Relaxed point defects in ZnMoO4 (P2/c)

Each is one defect in a periodic cell, named by the atoms that it adds and removes. Nearby atoms may have rearranged, and its site needn't be the most stable one. Unless it was free, the lattice is the bulk crystal's, which may come from another functional.

Cu in place of one Zn atom (CuMo16O64Zn15, charge +1, atomic moments summing to 1.9 μB), loosely relaxed in r2SCAN:
96
Lattice="9.3536 -5.7418 -0.0013 -9.3536 -5.7418 0.0013 0.0201 -5.7418 -9.7385" pbc="T T T"
O -3.334 -14.949 -9.458
O 1.295 -14.996 -9.397
O -3.341 -9.198 -9.442
O 1.343 -9.196 -9.446
O -3.503 -12.185 -9.27
O 1.155 -12.18 -9.275
O 5.838 -12.194 -9.28
O 1.144 -6.398 -9.264
Cu 0.018 -16.263 -8.522
Mo -2.288 -13.254 -8.548
Mo 2.323 -13.255 -8.496
Zn -4.658 -10.398 -8.521
Zn 0.018 -10.385 -8.522
Zn 4.695 -10.398 -8.523
Mo -2.317 -7.516 -8.523
Mo 2.352 -7.517 -8.521
O -5.802 -12.196 -7.765
O -1.118 -12.179 -7.77
O 3.539 -12.187 -7.775
O -1.108 -6.397 -7.781
O -1.258 -14.995 -7.646
O -5.984 -9.21 -7.585
O -1.306 -9.194 -7.598
O 3.378 -9.2 -7.602
O 1.324 -13.725 -6.992
O -3.329 -7.991 -7.01
O 1.336 -7.993 -7.018
O 6.068 -8.034 -7.021
O 1.125 -4.987 -6.902
O -3.516 -10.779 -6.845
O 1.167 -10.76 -6.844
O 5.847 -10.785 -6.849
Zn -0.004 -12.533 -6.071
Mo -6.998 -9.694 -6.084
Mo -2.329 -9.703 -6.085
Mo 2.366 -9.697 -6.087
Mo 7.028 -9.708 -6.089
Zn -4.674 -6.827 -6.089
Zn 0.003 -6.828 -6.085
Zn 4.713 -6.842 -6.098
O -5.833 -10.8 -5.348
O -1.132 -10.775 -5.333
O 3.549 -10.788 -5.342
O -1.124 -5.037 -5.346
O -5.995 -8.026 -5.171
O -1.311 -8.012 -5.161
O 3.375 -8.013 -5.164
O 8.048 -8.013 -5.159
O -8.02 -9.222 -4.575
O -3.352 -9.231 -4.579
O 1.34 -9.215 -4.577
O 6.013 -9.238 -4.587
O 1.159 -12.183 -4.398
O -3.525 -6.462 -4.406
O 5.834 -6.46 -4.413
O 1.162 -6.443 -4.426
Zn -4.667 -10.44 -3.653
Zn 0.012 -10.398 -3.652
Zn 4.686 -10.424 -3.654
Mo -7.011 -7.53 -3.651
Mo -2.325 -7.528 -3.654
Mo 2.336 -7.528 -3.66
Zn 0.004 -4.656 -3.652
Mo 7.033 -7.526 -3.648
O -1.146 -12.183 -2.881
O -5.812 -6.463 -2.899
O 3.536 -6.463 -2.895
O -1.142 -6.44 -2.908
O -5.984 -9.233 -2.726
O -1.316 -9.22 -2.729
O 3.358 -9.24 -2.72
O -1.323 -3.472 -2.729
O -3.342 -8.024 -2.133
O 1.322 -8.014 -2.148
O 5.994 -8.01 -2.143
O 1.327 -2.272 -2.145
O 1.14 -10.779 -1.959
O 5.85 -5.055 -1.959
O -3.532 -5.044 -1.964
O 1.149 -5.033 -1.973
Mo -2.34 -9.691 -1.22
Mo 2.343 -9.709 -1.218
Zn -4.665 -6.827 -1.215
Zn 0.02 -6.79 -1.235
Zn 4.655 -6.842 -1.209
Mo -2.349 -3.954 -1.218
Mo 2.347 -3.963 -1.22
Zn 0.014 -1.086 -1.222
O -5.831 -5.045 -0.456
O -1.151 -5.017 -0.461
O 3.533 -5.04 -0.461
O -1.109 -10.727 -0.402
O -1.308 -7.981 -0.313
O 3.302 -8.035 -0.286
O 3.345 -2.251 -0.296
O -1.32 -2.25 -0.288

Cu in place of one Zn atom (CuMo16O64Zn15, charge +3, atomic moments summing to 1.9 μB), loosely relaxed in r2SCAN:
96
Lattice="9.3536 -5.7418 -0.0013 -9.3536 -5.7418 0.0013 0.0201 -5.7418 -9.7385" pbc="T T T"
O -3.388 -14.9 -9.461
O 1.321 -14.946 -9.402
O -3.393 -9.213 -9.425
O 1.325 -9.192 -9.419
O 1.173 -12.156 -9.28
O 5.922 -12.199 -9.293
O -3.548 -12.142 -9.254
O 0.599 -6.57 -8.955
Mo -2.479 -7.814 -8.682
Zn 4.773 -10.488 -8.559
Cu 0.018 -16.108 -8.523
Mo -2.332 -13.219 -8.532
Mo 2.368 -13.219 -8.513
Zn -4.737 -10.488 -8.486
Zn 0.019 -10.447 -8.523
Mo 2.516 -7.815 -8.363
O -0.564 -6.571 -8.09
O -5.886 -12.199 -7.753
O -1.137 -12.156 -7.765
O 3.585 -12.141 -7.791
O -1.284 -14.946 -7.642
O -5.929 -9.159 -7.583
O -1.288 -9.193 -7.627
O 3.43 -9.213 -7.62
O 1.369 -13.69 -7.008
O 6.018 -7.998 -7.012
O -3.237 -7.863 -7.003
O 5.877 -10.781 -6.877
O -3.506 -10.699 -6.851
O 1.339 -8.083 -6.907
O 1.154 -4.913 -6.924
O 1.193 -10.777 -6.838
Zn 0.002 -12.577 -6.09
Mo -6.964 -9.656 -6.097
Mo -2.29 -9.683 -6.06
Mo 7.045 -9.702 -6.107
Zn -4.674 -6.77 -6.072
Zn 0.041 -6.824 -6.063
Zn 4.687 -6.806 -6.062
Mo 2.258 -9.716 -5.938
O -5.814 -10.789 -5.355
O -1.102 -5.083 -5.439
O -1.128 -10.792 -5.333
O 3.553 -10.766 -5.336
O -5.983 -7.993 -5.165
O -1.297 -8.004 -5.177
O 8.034 -8.012 -5.185
O 3.356 -8.037 -5.131
O -8.005 -9.206 -4.586
O -3.334 -9.207 -4.58
O 6.027 -9.233 -4.593
O 1.287 -9.31 -4.478
O 1.138 -12.177 -4.396
O 1.184 -6.473 -4.414
O -3.509 -6.43 -4.399
O 5.827 -6.418 -4.424
Zn -4.668 -10.374 -3.654
Zn 4.685 -10.402 -3.654
Mo -7.018 -7.509 -3.65
Mo -2.319 -7.51 -3.656
Mo 6.993 -7.519 -3.702
Zn 0.09 -4.749 -3.742
Zn -0.073 -10.491 -3.565
Mo 2.377 -7.518 -3.605
O -1.167 -12.215 -2.893
O -5.828 -6.43 -2.907
O -1.121 -6.436 -2.912
O 3.544 -6.418 -2.884
O -1.272 -3.569 -2.828
O -6.002 -9.207 -2.727
O -1.332 -9.205 -2.719
O 3.343 -9.232 -2.715
O 6.013 -8.037 -2.176
O -3.354 -7.994 -2.142
O 1.336 -8.011 -2.122
O 1.313 -2.262 -2.131
O -3.536 -5.025 -1.97
O 1.144 -5.05 -1.973
O 5.83 -5.047 -1.952
O 1.117 -10.824 -1.867
Mo -2.241 -3.975 -1.367
Mo -2.373 -9.656 -1.209
Mo 2.326 -9.702 -1.202
Zn -4.663 -6.771 -1.234
Zn 0.013 -6.835 -1.215
Zn 4.683 -6.805 -1.247
Mo 2.307 -3.941 -1.248
Zn -0.025 -1.083 -1.243
O -1.177 -5.036 -0.468
O 3.522 -4.957 -0.455
O -1.138 -10.655 -0.383
O -5.861 -5.039 -0.429
O -1.322 -2.343 -0.399
O 3.352 -7.997 -0.296
O -6.1 -7.863 -0.302
O -1.353 -7.949 -0.299

Cu in place of one Zn atom (CuMo16O64Zn15, charge +2, atomic moments summing to 1 μB), loosely relaxed in r2SCAN:
96
Lattice="9.3536 -5.7418 -0.0013 -9.3536 -5.7418 0.0013 0.0201 -5.7418 -9.7385" pbc="T T T"
O -3.328 -14.945 -9.459
O 1.345 -9.179 -9.45
O 1.314 -14.981 -9.408
O -3.342 -9.201 -9.446
O -3.496 -12.186 -9.274
O 1.159 -12.162 -9.284
O 5.836 -12.194 -9.283
O 1.138 -6.378 -9.262
Mo -2.272 -13.243 -8.56
Cu 0.021 -16.253 -8.519
Mo 2.322 -13.238 -8.501
Zn -4.655 -10.396 -8.522
Zn 0.025 -10.37 -8.527
Zn 4.698 -10.4 -8.521
Mo -2.323 -7.522 -8.525
Mo 2.351 -7.508 -8.52
O -5.798 -12.193 -7.763
O -1.11 -12.173 -7.771
O 3.542 -12.183 -7.775
O -1.118 -6.418 -7.766
O -1.255 -15.006 -7.654
O -5.984 -9.204 -7.589
O -1.31 -9.204 -7.597
O 3.382 -9.19 -7.608
O 1.318 -13.715 -7.003
O -3.337 -8.006 -7.009
O 1.339 -7.986 -7.023
O 6.096 -8.045 -7.026
O 1.085 -4.955 -6.948
O -3.519 -10.794 -6.845
O 1.172 -10.753 -6.849
O 5.848 -10.79 -6.848
Zn -0.007 -12.526 -6.071
Mo -6.998 -9.677 -6.097
Mo -2.333 -9.713 -6.09
Mo 2.374 -9.695 -6.09
Mo 7.021 -9.719 -6.076
Zn -4.672 -6.833 -6.091
Zn -0.001 -6.831 -6.085
Zn 4.725 -6.847 -6.106
O -5.855 -10.798 -5.363
O -1.131 -10.777 -5.331
O 3.552 -10.791 -5.347
O -1.12 -5.045 -5.343
O -6.006 -8.039 -5.185
O -1.31 -8.019 -5.161
O 3.382 -8.008 -5.171
O 8.052 -8.017 -5.154
O -8.028 -9.215 -4.589
O -3.349 -9.239 -4.573
O 1.347 -9.208 -4.581
O 6.012 -9.245 -4.589
O 1.16 -12.18 -4.402
O -3.526 -6.47 -4.405
O 5.839 -6.469 -4.419
O 1.168 -6.431 -4.443
Zn -4.668 -10.445 -3.654
Zn 0.021 -10.394 -3.658
Zn 4.684 -10.431 -3.654
Mo -2.322 -7.533 -3.661
Mo 2.342 -7.518 -3.671
Zn 0.005 -4.656 -3.654
Mo -7.013 -7.525 -3.649
Mo 7.044 -7.522 -3.642
O -1.142 -12.172 -2.865
O -5.805 -6.464 -2.907
O 3.544 -6.456 -2.899
O -1.138 -6.445 -2.914
O -5.986 -9.228 -2.733
O -1.306 -9.223 -2.719
O 3.366 -9.234 -2.727
O -1.321 -3.469 -2.733
O 1.331 -8.007 -2.161
O -3.329 -8.041 -2.123
O 6 -8.011 -2.146
O 1.328 -2.263 -2.148
O 1.147 -10.778 -1.967
O -3.526 -5.052 -1.967
O 1.152 -5.025 -1.977
O 5.873 -5.062 -1.945
Mo -2.333 -9.683 -1.214
Mo 2.356 -9.71 -1.232
Zn -4.66 -6.823 -1.219
Zn 0.031 -6.784 -1.244
Zn 4.661 -6.843 -1.212
Mo -2.348 -3.957 -1.222
Mo 2.352 -3.959 -1.221
Zn 0.018 -1.081 -1.216
O -5.821 -5.042 -0.462
O -1.146 -5.016 -0.465
O 3.536 -5.029 -0.458
O -1.07 -10.697 -0.354
O -1.292 -7.976 -0.314
O 3.299 -8.029 -0.291
O -1.32 -2.25 -0.288
O 3.342 -2.238 -0.301

Cu in place of one Zn atom (CuMo40O160Zn39, charge -1), loosely relaxed in r2SCAN:
240
Lattice="-14.0404 0 4.8712 -4.6467 0 -14.6071 -9.3436 -11.4836 -4.8679" pbc="T T T"
Cu -13.991 -10.445 -18.258
O -15.318 -9.218 -17.327
O -12.667 -8.006 -16.74
O -17.526 -10.778 -16.57
O -12.846 -10.796 -16.557
Mo -16.313 -9.699 -15.838
Mo -11.675 -9.705 -15.831
Zn -13.996 -6.822 -15.828
O -24.499 -10.778 -15.075
O -19.822 -10.777 -15.066
O -15.137 -10.783 -15.051
O -10.469 -5.032 -15.068
O -19.998 -8.008 -14.9
O -15.316 -8.005 -14.899
O -10.633 -7.998 -14.886
O -22.032 -9.22 -14.309
O -17.346 -9.209 -14.298
O -12.683 -9.211 -14.306
O -8.007 -3.487 -14.317
O -17.536 -6.442 -14.141
O -12.856 -6.443 -14.145
Zn -23.374 -10.409 -13.394
Zn -18.662 -10.399 -13.395
Zn -14.001 -10.407 -13.389
Mo -21.016 -7.525 -13.389
Mo -16.352 -7.533 -13.396
Mo -11.663 -7.523 -13.394
Zn -14.006 -4.675 -13.386
Zn -9.327 -4.671 -13.385
Mo -11.669 -1.781 -13.387
Mo -6.989 -1.788 -13.394
O -15.152 -6.46 -12.638
O -19.826 -6.449 -12.634
O -10.475 -6.446 -12.631
O -10.479 -0.706 -12.633
O -5.811 -0.729 -12.624
O -24.686 -9.213 -12.478
O -19.997 -9.217 -12.466
O -15.321 -9.219 -12.453
O -10.648 -9.217 -12.463
O -15.326 -3.478 -12.469
O -10.651 -3.474 -12.467
O -22.036 -8.008 -11.877
O -17.362 -8.011 -11.87
O -12.684 -8.009 -11.877
O -12.689 -2.262 -11.875
O -8.014 -2.28 -11.872
O -22.208 -10.773 -11.716
O -17.532 -10.778 -11.703
O -12.861 -10.778 -11.707
O -22.212 -5.035 -11.708
O -17.536 -5.032 -11.707
O -12.86 -5.033 -11.707
O -8.187 -5.044 -11.706
Mo -21.018 -9.7 -10.957
Mo -11.67 -9.697 -10.954
Zn -23.364 -6.814 -10.958
Zn -18.678 -6.813 -10.955
Zn -14.006 -6.82 -10.958
Zn -9.333 -6.818 -10.953
Mo -21.02 -3.96 -10.951
Mo -11.669 -3.957 -10.954
Mo -6.998 -3.959 -10.958
Zn -14.02 -1.07 -10.95
Zn -9.319 -1.069 -10.959
Zn -4.656 -1.055 -10.958
Mo -16.341 -9.7 -10.948
Mo -16.34 -3.959 -10.949
O -24.5 -10.777 -10.206
O -19.829 -10.778 -10.2
O -15.152 -10.776 -10.188
O -19.829 -5.04 -10.199
O -15.152 -5.045 -10.202
O -10.478 -5.032 -10.201
O -20.003 -8.005 -10.032
O -15.329 -8.008 -10.024
O -10.655 -8.009 -10.032
O -20.008 -2.269 -10.037
O -15.325 -2.28 -10.036
O -10.65 -2.262 -10.034
O -5.974 -2.266 -10.028
O -22.038 -9.217 -9.446
O -17.367 -9.218 -9.437
O -12.691 -9.219 -9.444
O -17.365 -3.487 -9.442
O -12.687 -3.474 -9.441
O -8.012 -3.477 -9.439
O -8.186 -6.461 -9.272
O -22.218 -6.449 -9.276
O -17.542 -6.449 -9.27
O -12.864 -6.447 -9.279
O -17.528 -0.728 -9.283
O -12.86 -0.706 -9.276
O -8.186 -0.709 -9.268
O -3.509 -0.711 -9.269
Zn -23.376 -10.405 -8.532
Zn -18.691 -10.41 -8.518
Zn -14.005 -10.409 -8.503
Mo -21.027 -7.526 -8.522
Mo -16.352 -7.526 -8.515
Mo -11.675 -7.523 -8.515
Zn -18.691 -4.67 -8.518
Zn -14.012 -4.672 -8.524
Zn -9.332 -4.673 -8.523
Mo -16.35 -1.788 -8.514
Mo -11.67 -1.78 -8.521
Mo -6.993 -1.786 -8.519
O -19.837 -6.45 -7.765
O -15.161 -6.45 -7.761
O -10.483 -6.442 -7.764
O -15.151 -0.701 -7.773
O -10.478 -0.703 -7.768
O -5.805 -0.711 -7.757
O -20.012 -9.217 -7.599
O -15.34 -9.219 -7.591
O -10.655 -9.211 -7.602
O -20.013 -3.487 -7.594
O -15.331 -3.487 -7.591
O -10.655 -3.476 -7.598
O -5.979 -3.478 -7.593
O -22.05 -8.007 -7.013
O -17.375 -8.006 -7.004
O -12.706 -7.998 -7.023
O -8.022 -8.004 -7.01
O -17.371 -2.269 -6.999
O -12.692 -2.26 -7.009
O -8.017 -2.268 -7.006
O -22.227 -10.775 -6.849
O -17.55 -10.779 -6.837
O -12.879 -10.778 -6.831
O -17.55 -5.04 -6.837
O -12.87 -5.031 -6.841
O -8.193 -5.036 -6.838
Mo -21.037 -9.7 -6.089
Mo -16.36 -9.702 -6.081
Mo -11.663 -9.706 -6.078
Zn -18.699 -6.815 -6.08
Zn -14.013 -6.815 -6.079
Zn -9.342 -6.819 -6.081
Mo -16.358 -3.96 -6.086
Mo -11.678 -3.955 -6.088
Mo -7.003 -3.958 -6.085
Zn -14.028 -1.064 -6.093
Zn -9.336 -1.072 -6.088
Zn -4.661 -1.075 -6.083
O -10.493 -10.797 -5.352
O -24.518 -10.777 -5.329
O -19.846 -10.778 -5.334
O -15.171 -10.774 -5.322
O -19.843 -5.032 -5.329
O -15.166 -5.036 -5.329
O -10.489 -5.032 -5.333
O -5.81 -5.032 -5.332
O -20.017 -8.011 -5.167
O -15.342 -8.009 -5.161
O -10.672 -8.006 -5.169
O -15.337 -2.27 -5.159
O -10.661 -2.264 -5.163
O -5.986 -2.266 -5.158
O -22.058 -9.218 -4.584
O -17.381 -9.218 -4.57
O -12.693 -9.213 -4.56
O -8.02 -9.218 -4.583
O -17.375 -3.478 -4.569
O -12.699 -3.474 -4.576
O -8.024 -3.479 -4.572
O -8.2 -6.455 -4.405
O -17.552 -6.45 -4.403
O -12.877 -6.443 -4.401
O -12.873 -0.707 -4.411
O -8.199 -0.708 -4.403
O -3.524 -0.708 -4.405
Mo -7.001 -7.533 -3.655
Zn -14.02 -4.672 -3.653
Zn -9.348 -4.68 -3.651
Mo -16.358 -1.786 -3.65
Mo -11.685 -1.783 -3.653
Zn -23.377 -10.406 -3.649
Zn -18.715 -10.402 -3.642
Zn -14.005 -10.409 -3.645
Mo -21.027 -7.533 -3.642
Mo -16.361 -7.526 -3.649
Mo -11.691 -7.533 -3.647
Zn -18.7 -4.669 -3.649
Zn -4.672 -4.673 -3.648
Mo -7.008 -1.784 -3.648
O -10.492 -6.454 -2.897
O -19.843 -6.442 -2.897
O -15.173 -6.447 -2.894
O -5.814 -6.444 -2.9
O -15.168 -0.707 -2.897
O -10.493 -0.708 -2.897
O -5.819 -0.71 -2.89
O -20.032 -9.211 -2.741
O -15.346 -9.221 -2.728
O -15.341 -3.48 -2.725
O -10.668 -3.478 -2.73
O -5.993 -3.475 -2.725
O -17.38 -8.008 -2.137
O -12.718 -8.001 -2.137
O -17.379 -2.267 -2.136
O -12.706 -2.264 -2.144
O -8.032 -2.265 -2.138
O -3.354 -2.27 -2.142
O -22.242 -10.784 -1.986
O -17.556 -10.778 -1.97
O -17.556 -5.036 -1.969
O -12.881 -5.032 -1.969
O -8.204 -5.033 -1.969
Mo -21.065 -9.699 -1.2
Mo -16.365 -9.703 -1.215
Zn -18.704 -6.817 -1.217
Zn -14.028 -6.816 -1.215
Mo -16.365 -3.958 -1.215
Mo -11.687 -3.958 -1.216
Mo -7.015 -3.957 -1.214
Zn -14.032 -1.072 -1.219
Zn -9.355 -1.074 -1.212
Zn -4.664 -1.066 -1.209
O -15.175 -5.036 -0.46
O -10.499 -5.036 -0.464
O -20.014 -8.001 -0.294
O -15.353 -2.267 -0.294
O -10.675 -2.269 -0.296
O -6 -2.262 -0.293
O -17.39 -3.48 0.295
O -12.712 -3.477 0.292
O -8.037 -3.477 0.297
O -17.558 -6.448 0.463
O -12.887 -0.711 0.455
O -8.213 -0.705 0.467
O -3.541 -0.701 0.471
Zn -14.03 -4.667 1.22
Mo -16.374 -1.786 1.221
Mo -11.699 -1.786 1.218
O -15.181 -0.712 1.968
O -10.506 -0.71 1.966
O -15.356 -3.478 2.14
O -12.718 -2.266 2.728
Zn -14.036 -1.055 3.659

Cu in place of one Zn atom (CuMo40O160Zn39, atomic moments summing to 1 μB), relaxed in r2SCAN:
240
Lattice="-14.0404 0 4.8712 -4.6467 0 -14.6071 -9.3436 -11.4836 -4.8679" pbc="T T T"
Cu -13.994 -10.472 -18.257
O -15.327 -9.214 -17.334
O -12.896 -10.716 -16.658
O -12.669 -7.985 -16.747
O -17.529 -10.775 -16.576
Mo -16.327 -9.701 -15.828
Mo -11.678 -9.683 -15.843
Zn -14.001 -6.811 -15.818
O -24.497 -10.776 -15.069
O -19.822 -10.774 -15.067
O -15.141 -10.782 -15.068
O -10.469 -5.036 -15.07
O -19.999 -8.003 -14.9
O -15.319 -8.007 -14.899
O -10.653 -8.013 -14.91
O -22.034 -9.214 -14.311
O -17.352 -9.212 -14.309
O -12.689 -9.217 -14.325
O -8.004 -3.476 -14.314
O -17.533 -6.444 -14.143
O -12.855 -6.448 -14.141
Zn -23.359 -10.407 -13.392
Zn -18.672 -10.403 -13.39
Zn -14.007 -10.412 -13.387
Mo -21.019 -7.52 -13.388
Mo -16.345 -7.526 -13.39
Mo -11.666 -7.528 -13.39
Zn -14.002 -4.669 -13.385
Zn -9.327 -4.667 -13.39
Mo -11.666 -1.781 -13.388
Mo -6.994 -1.788 -13.391
O -15.149 -6.451 -12.637
O -10.475 -6.452 -12.64
O -19.827 -6.444 -12.634
O -10.476 -0.704 -12.635
O -5.802 -0.728 -12.624
O -24.676 -9.204 -12.464
O -20.003 -9.216 -12.466
O -15.322 -9.218 -12.46
O -10.654 -9.221 -12.472
O -15.323 -3.477 -12.466
O -10.65 -3.477 -12.466
O -22.04 -8.004 -11.878
O -17.36 -8.008 -11.875
O -12.686 -8.008 -11.877
O -12.686 -2.265 -11.876
O -8.017 -2.272 -11.88
O -22.218 -10.774 -11.709
O -17.534 -10.777 -11.704
O -12.86 -10.776 -11.708
O -22.212 -5.03 -11.709
O -17.536 -5.037 -11.708
O -12.858 -5.038 -11.707
O -8.188 -5.039 -11.709
Mo -21.024 -9.699 -10.956
Mo -16.342 -9.7 -10.95
Mo -11.669 -9.701 -10.954
Zn -23.364 -6.814 -10.957
Zn -18.682 -6.815 -10.954
Zn -14.009 -6.816 -10.955
Zn -9.33 -6.814 -10.955
Mo -21.021 -3.955 -10.954
Mo -16.342 -3.963 -10.954
Mo -11.669 -3.958 -10.954
Mo -6.996 -3.962 -10.955
Zn -14.009 -1.071 -10.953
Zn -9.33 -1.069 -10.957
Zn -4.663 -1.078 -10.953
O -24.544 -10.776 -10.22
O -19.834 -10.775 -10.2
O -15.151 -10.775 -10.193
O -19.831 -5.033 -10.201
O -15.151 -5.041 -10.2
O -10.479 -5.037 -10.201
O -20.01 -8.005 -10.032
O -15.328 -8.007 -10.027
O -10.653 -8.008 -10.031
O -20.009 -2.259 -10.035
O -15.322 -2.274 -10.029
O -10.653 -2.264 -10.033
O -5.981 -2.271 -10.03
O -22.05 -9.216 -9.446
O -17.364 -9.217 -9.438
O -12.685 -9.222 -9.435
O -17.362 -3.484 -9.442
O -12.688 -3.477 -9.442
O -8.014 -3.476 -9.442
O -12.864 -6.453 -9.269
O -8.189 -6.451 -9.273
O -22.223 -6.447 -9.275
O -17.541 -6.448 -9.271
O -17.536 -0.729 -9.285
O -12.863 -0.705 -9.275
O -8.189 -0.706 -9.273
O -3.508 -0.697 -9.294
Zn -23.376 -10.409 -8.532
Zn -18.691 -10.407 -8.518
Zn -14.004 -10.413 -8.503
Mo -21.03 -7.523 -8.52
Mo -16.349 -7.524 -8.517
Mo -11.672 -7.528 -8.518
Zn -18.691 -4.669 -8.518
Zn -14.013 -4.669 -8.519
Zn -9.335 -4.667 -8.523
Mo -16.344 -1.789 -8.517
Mo -11.672 -1.78 -8.52
Mo -6.998 -1.783 -8.519
O -19.838 -6.448 -7.765
O -15.157 -6.449 -7.762
O -10.483 -6.448 -7.767
O -15.162 -0.696 -7.767
O -10.481 -0.704 -7.767
O -5.805 -0.708 -7.765
O -20.015 -9.216 -7.598
O -15.329 -9.218 -7.591
O -10.649 -9.217 -7.583
O -20.017 -3.483 -7.595
O -15.335 -3.477 -7.594
O -10.658 -3.475 -7.597
O -5.981 -3.475 -7.595
O -22.052 -8.006 -7.01
O -17.369 -8.007 -7.005
O -12.685 -8.013 -6.998
O -8.02 -8.006 -7.009
O -17.37 -2.26 -7.002
O -12.694 -2.265 -7.011
O -8.018 -2.264 -7.006
O -22.228 -10.774 -6.843
O -17.546 -10.776 -6.837
O -12.835 -10.777 -6.816
O -17.549 -5.033 -6.836
O -12.87 -5.036 -6.838
O -8.194 -5.031 -6.839
Mo -21.037 -9.7 -6.087
Mo -16.355 -9.7 -6.082
Mo -11.66 -9.683 -6.065
Zn -18.697 -6.818 -6.082
Zn -14.015 -6.815 -6.081
Zn -9.337 -6.81 -6.087
Mo -16.359 -3.956 -6.083
Mo -11.68 -3.956 -6.086
Mo -7.003 -3.955 -6.085
Zn -14.02 -1.071 -6.094
Zn -9.338 -1.07 -6.085
Zn -4.665 -1.07 -6.082
O -24.518 -10.776 -5.328
O -19.845 -10.777 -5.332
O -15.161 -10.776 -5.329
O -19.843 -5.037 -5.329
O -15.167 -5.031 -5.329
O -10.488 -5.029 -5.33
O -5.81 -5.031 -5.332
O -10.443 -10.716 -5.25
O -20.019 -8.009 -5.162
O -15.339 -8.005 -5.159
O -10.67 -7.985 -5.161
O -15.339 -2.262 -5.16
O -10.665 -2.26 -5.163
O -5.985 -2.262 -5.159
O -22.057 -9.216 -4.577
O -17.375 -9.217 -4.571
O -12.703 -9.203 -4.573
O -8.012 -9.216 -4.573
O -17.377 -3.471 -4.57
O -12.701 -3.471 -4.575
O -8.021 -3.471 -4.572
O -17.553 -6.445 -4.403
O -12.878 -6.439 -4.399
O -8.199 -6.436 -4.409
O -12.882 -0.702 -4.41
O -8.196 -0.703 -4.402
O -3.52 -0.7 -4.4
Mo -7.006 -7.513 -3.66
Zn -4.669 -4.663 -3.654
Mo -16.364 -1.776 -3.655
Mo -11.689 -1.777 -3.653
Zn -23.371 -10.41 -3.65
Zn -18.705 -10.405 -3.646
Zn -14.021 -10.407 -3.647
Mo -21.035 -7.526 -3.647
Mo -16.36 -7.521 -3.649
Mo -11.686 -7.512 -3.64
Zn -18.7 -4.667 -3.648
Zn -14.025 -4.66 -3.65
Zn -9.347 -4.661 -3.649
Mo -7.004 -1.778 -3.648
O -19.846 -6.444 -2.895
O -15.173 -6.44 -2.895
O -10.493 -6.437 -2.89
O -5.814 -6.439 -2.903
O -15.172 -0.699 -2.902
O -10.496 -0.703 -2.898
O -5.81 -0.704 -2.891
O -20.027 -9.213 -2.729
O -15.345 -9.214 -2.726
O -15.346 -3.467 -2.726
O -10.671 -3.47 -2.729
O -5.991 -3.473 -2.727
O -17.381 -8.003 -2.138
O -12.711 -7.997 -2.137
O -17.382 -2.256 -2.141
O -12.708 -2.261 -2.142
O -8.027 -2.262 -2.138
O -3.353 -2.262 -2.142
O -22.239 -10.782 -1.97
O -17.555 -10.775 -1.97
O -17.556 -5.029 -1.968
O -12.883 -5.03 -1.97
O -8.204 -5.03 -1.97
Mo -21.052 -9.701 -1.209
Mo -16.366 -9.698 -1.215
Zn -18.702 -6.811 -1.218
Zn -14.032 -6.809 -1.216
Mo -16.366 -3.951 -1.215
Mo -11.689 -3.955 -1.217
Mo -7.012 -3.957 -1.215
Zn -14.028 -1.068 -1.22
Zn -9.353 -1.072 -1.214
Zn -4.672 -1.073 -1.209
O -15.176 -5.028 -0.461
O -10.498 -5.031 -0.462
O -20.024 -7.998 -0.294
O -15.351 -2.256 -0.289
O -10.674 -2.265 -0.294
O -5.997 -2.266 -0.291
O -17.386 -3.467 0.296
O -12.711 -3.473 0.293
O -8.033 -3.476 0.296
O -17.56 -6.441 0.464
O -12.887 -0.708 0.463
O -8.21 -0.704 0.465
O -3.53 -0.696 0.465
Zn -14.03 -4.665 1.218
Mo -16.368 -1.776 1.225
Mo -11.694 -1.783 1.218
O -15.184 -0.696 1.992
O -10.503 -0.706 1.971
O -15.354 -3.471 2.14
O -12.712 -2.27 2.728
Zn -14.028 -1.076 3.652
